Relaxed crystal structures

TbCu4Ag (F-43m), relaxed in r2SCAN:
{"group": "F-43m", "cell": {"a": 7.083}, "sites": [["Tb", "4a", 0, 0, 0], ["Cu", "16e", 0.6238, 0.6238, 0.6238], ["Ag", "4c", 0.25, 0.25, 0.25]]}

ZrCu4Ag (F-43m), relaxed in r2SCAN:
{"group": "F-43m", "cell": {"a": 6.935}, "sites": [["Zr", "4a", 0, 0, 0], ["Cu", "16e", 0.6244, 0.6244, 0.6244], ["Ag", "4c", 0.25, 0.25, 0.25]]}

Cu21Ag19 (P1), relaxed in r2SCAN:
{"group": "P1", "cell": {"a": 5.498, "b": 9.387, "c": 11.591, "alpha": 73.35, "beta": 89.83, "gamma": 89.87}, "sites": [["Cu", "1a", 0, 0, 0], ["Cu", "1a", -0.0011, 0.1984, 0.411], ["Cu", "1a", 0.0051, 0.0915, 0.1959], ["Cu", "1a", 0.0106, 0.6895, 0.4108], ["Cu", "1a", 0.011, 0.3009, 0.6016], ["Cu", "1a", 0.23, 0.6545, 0.8028], ["Cu", "1a", 0.2412, 0.5442, 0.5892], ["Cu", "1a", 0.2472, 0.8478, 0.2074], ["Cu", "1a", 0.2468, 0.1478, 0.7982], ["Cu", "1a", 0.2498, 0.4382, 0.415], ["Cu", "1a", 0.4887, 0.6875, 0.4069], ["Cu", "1a", 0.4877, 0.297, 0.6027], ["Cu", "1a", 0.499, 0.1976, 0.4151], ["Cu", "1a", 0.7509, 0.0603, 0.5991], ["Cu", "1a", 0.7608, 0.2473, 0.0011], ["Cu", "1a", 0.7609, 0.7503, 0.9961], ["Cu", "1a", 0.766, 0.5509, 0.5936], ["Cu", "1a", 0.7727, 0.656, 0.8055], ["Cu", "1a", 0.9953, 0.5027, 0.9965], ["Cu", "1a", 0.9958, 0.8966, 0.7993], ["Cu", "1a", 0.9979, 0.7816, 0.6129], ["Ag", "1a", 0.0005, 0.4118, 0.7932], ["Ag", "1a", 0.0049, 0.5951, 0.208], ["Ag", "1a", 0.2344, 0.7522, 0.9995], ["Ag", "1a", 0.2416, 0.2497, 0.9976], ["Ag", "1a", 0.2376, 0.0486, 0.6043], ["Ag", "1a", 0.2442, 0.9414, 0.404], ["Ag", "1a", 0.252, 0.3383, 0.2144], ["Ag", "1a", 0.4999, 0.6016, 0.2061], ["Ag", "1a", 0.5002, 0.4149, 0.7859], ["Ag", "1a", 0.4985, 0.7739, 0.6101], ["Ag", "1a", 0.5021, 0.0929, 0.2037], ["Ag", "1a", 0.5052, 0.9972, 0.001], ["Ag", "1a", 0.5073, 0.8942, 0.7992], ["Ag", "1a", 0.509, 0.504, 0.9948], ["Ag", "1a", 0.7479, 0.4403, 0.414], ["Ag", "1a", 0.7544, 0.9469, 0.4144], ["Ag", "1a", 0.7603, 0.3369, 0.2039], ["Ag", "1a", 0.7609, 0.1512, 0.7959], ["Ag", "1a", 0.7653, 0.8459, 0.2085]]}

Cu33Ag7 (P1), relaxed in r2SCAN:
{"group": "P1", "cell": {"a": 5.811, "b": 9.04, "c": 10.105, "alpha": 98.34, "beta": 96.47, "gamma": 105.11}, "sites": [["Cu", "1a", 0, 0, 0], ["Cu", "1a", 0.0004, 0.1151, 0.2402], ["Cu", "1a", 0.002, 0.7521, 0.4795], ["Cu", "1a", 0.0018, 0.8795, 0.7268], ["Cu", "1a", 0.0051, 0.2409, 0.484], ["Cu", "1a", 0.013, 0.6303, 0.2424], ["Cu", "1a", 0.0156, 0.4991, 0.9996], ["Cu", "1a", 0.1877, 0.2708, 0.9421], ["Cu", "1a", 0.1952, 0.7748, 0.954], ["Cu", "1a", 0.2001, 0.0214, 0.4343], ["Cu", "1a", 0.2017, 0.8984, 0.1949], ["Cu", "1a", 0.2044, 0.1429, 0.6752], ["Cu", "1a", 0.2037, 0.3964, 0.1896], ["Cu", "1a", 0.213, 0.5238, 0.4327], ["Cu", "1a", 0.3876, 0.1657, 0.1453], ["Cu", "1a", 0.3885, 0.5508, 0.8948], ["Cu", "1a", 0.3901, 0.2949, 0.3859], ["Cu", "1a", 0.4014, 0.6798, 0.1444], ["Cu", "1a", 0.4034, 0.7986, 0.3886], ["Cu", "1a", 0.4067, 0.4169, 0.6263], ["Cu", "1a", 0.4102, 0.9315, 0.626], ["Cu", "1a", 0.5841, 0.3162, 0.8274], ["Cu", "1a", 0.5953, 0.0659, 0.3421], ["Cu", "1a", 0.5975, 0.1964, 0.5785], ["Cu", "1a", 0.6005, 0.5789, 0.3378], ["Cu", "1a", 0.6009, 0.9519, 0.1026], ["Cu", "1a", 0.6152, 0.7029, 0.577], ["Cu", "1a", 0.7928, 0.4746, 0.5303], ["Cu", "1a", 0.8, 0.8491, 0.2924], ["Cu", "1a", 0.8045, 0.9755, 0.5348], ["Cu", "1a", 0.8082, 0.0962, 0.7827], ["Cu", "1a", 0.8076, 0.2164, 0.0343], ["Cu", "1a", 0.8084, 0.7325, 0.0545], ["Ag", "1a", 0.0041, 0.3649, 0.7342], ["Ag", "1a", 0.2094, 0.6542, 0.6793], ["Ag", "1a", 0.3895, 0.052, 0.8897], ["Ag", "1a", 0.599, 0.4467, 0.0815], ["Ag", "1a", 0.6099, 0.8312, 0.8464], ["Ag", "1a", 0.7958, 0.5962, 0.7942], ["Ag", "1a", 0.8021, 0.3427, 0.289]]}

Cu31Ag9 (P1), relaxed in r2SCAN:
{"group": "P1", "cell": {"a": 5.282, "b": 9.061, "c": 10.83, "alpha": 94.55, "beta": 96.56, "gamma": 90.34}, "sites": [["Cu", "1a", 0, 0, 0], ["Cu", "1a", 0.0007, 0.4882, 0.0003], ["Cu", "1a", 0.0449, 0.3334, 0.193], ["Cu", "1a", 0.0913, 0.1845, 0.3869], ["Cu", "1a", 0.0957, 0.6877, 0.4055], ["Cu", "1a", 0.1536, 0.0345, 0.6006], ["Cu", "1a", 0.1603, 0.5519, 0.6116], ["Cu", "1a", 0.208, 0.3953, 0.8123], ["Cu", "1a", 0.257, 0.2437, 0.0031], ["Cu", "1a", 0.2603, 0.7382, 0.9965], ["Cu", "1a", 0.3065, 0.0991, 0.1935], ["Cu", "1a", 0.3985, 0.7854, 0.5991], ["Cu", "1a", 0.4579, 0.6346, 0.8083], ["Cu", "1a", 0.4629, 0.1466, 0.817], ["Cu", "1a", 0.511, 0.9925, 0.0055], ["Cu", "1a", 0.5124, 0.4856, 0.9985], ["Cu", "1a", 0.556, 0.8456, 0.1932], ["Cu", "1a", 0.5618, 0.3345, 0.1932], ["Cu", "1a", 0.612, 0.1889, 0.3878], ["Cu", "1a", 0.6232, 0.6951, 0.3965], ["Cu", "1a", 0.7098, 0.8801, 0.8123], ["Cu", "1a", 0.7137, 0.3909, 0.8126], ["Cu", "1a", 0.7473, 0.7339, 0.9982], ["Cu", "1a", 0.7573, 0.2411, 0.0025], ["Cu", "1a", 0.7972, 0.0945, 0.1961], ["Cu", "1a", 0.805, 0.5835, 0.1973], ["Cu", "1a", 0.8506, 0.4403, 0.3881], ["Cu", "1a", 0.8559, 0.9427, 0.4007], ["Cu", "1a", 0.9183, 0.79, 0.5964], ["Cu", "1a", 0.9605, 0.6361, 0.8105], ["Cu", "1a", 0.9634, 0.1501, 0.8119], ["Ag", "1a", 0.0431, 0.8445, 0.1931], ["Ag", "1a", 0.2077, 0.8924, 0.8019], ["Ag", "1a", 0.3102, 0.5889, 0.196], ["Ag", "1a", 0.3483, 0.4356, 0.3992], ["Ag", "1a", 0.3587, 0.9408, 0.3989], ["Ag", "1a", 0.4079, 0.286, 0.6096], ["Ag", "1a", 0.6647, 0.5521, 0.6054], ["Ag", "1a", 0.664, 0.0286, 0.6159], ["Ag", "1a", 0.912, 0.2912, 0.597]]}

Cu11Ag9 (Cm), relaxed in r2SCAN:
{"group": "Cm", "cell": {"a": 16.51, "b": 2.8, "c": 12.434, "beta": 100.26}, "sites": [["Cu", "2a", 0, 0, 0], ["Cu", "2a", 0.0011, 0, 0.7895], ["Cu", "2a", 0.196, 0, 0.5808], ["Cu", "2a", 0.217, 0, 0.8631], ["Cu", "2a", 0.406, 0, 0.398], ["Cu", "2a", 0.4208, 0, 0.1123], ["Cu", "2a", 0.5775, 0, 0.1449], ["Cu", "2a", 0.5997, 0, 0.9205], ["Cu", "2a", 0.6125, 0, 0.438], ["Cu", "2a", 0.7787, 0, 0.7258], ["Cu", "2a", 0.8116, 0, 1.0019], ["Ag", "2a", 0.0039, 0, 0.288], ["Ag", "2a", 0.1826, 0, 0.2963], ["Ag", "2a", 0.1964, 0, 0.0747], ["Ag", "2a", 0.3865, 0, 0.8685], ["Ag", "2a", 0.3927, 0, 0.6389], ["Ag", "2a", 0.6145, 0, 0.7099], ["Ag", "2a", 0.7881, 0, 0.4661], ["Ag", "2a", 0.8229, 0, 0.2287], ["Ag", "2a", 1.0117, 0, 0.5391]]}

SrCu4Ag (Cmmm), relaxed in r2SCAN:
{"group": "Cmmm", "cell": {"a": 5.076, "b": 9.696, "c": 4.094}, "sites": [["Sr", "2a", 0, 0, 0], ["Cu", "4f", 0.25, 0.25, 0.5], ["Cu", "4i", 0, 0.3092, 0], ["Ag", "2c", 0.5, 0, 0.5]]}

YCu3AgBe (R3m), relaxed in r2SCAN:
{"group": "R3m", "cell": {"a": 5.002, "c": 11.89}, "sites": [["Y", "3a", 0, 0, 0], ["Cu", "9b", 0.1653, 0.8347, 0.4569], ["Ag", "3a", 0, 0, 0.2517], ["Be", "3a", 0, 0, 0.6169]]}

SmCu4Ag (F-43m), relaxed in r2SCAN:
{"group": "F-43m", "cell": {"a": 7.137}, "sites": [["Sm", "4a", 0, 0, 0], ["Cu", "16e", 0.6234, 0.6234, 0.6234], ["Ag", "4c", 0.25, 0.25, 0.25]]}

ThCu4Ag (F-43m), relaxed in r2SCAN:
{"group": "F-43m", "cell": {"a": 7.223}, "sites": [["Th", "4a", 0, 0, 0], ["Cu", "16e", 0.6229, 0.6229, 0.6229], ["Ag", "4c", 0.25, 0.25, 0.25]]}

YCu4Ag (F-43m), relaxed in r2SCAN:
{"group": "F-43m", "cell": {"a": 7.088}, "sites": [["Y", "4a", 0, 0, 0], ["Cu", "16e", 0.6238, 0.6238, 0.6238], ["Ag", "4c", 0.25, 0.25, 0.25]]}
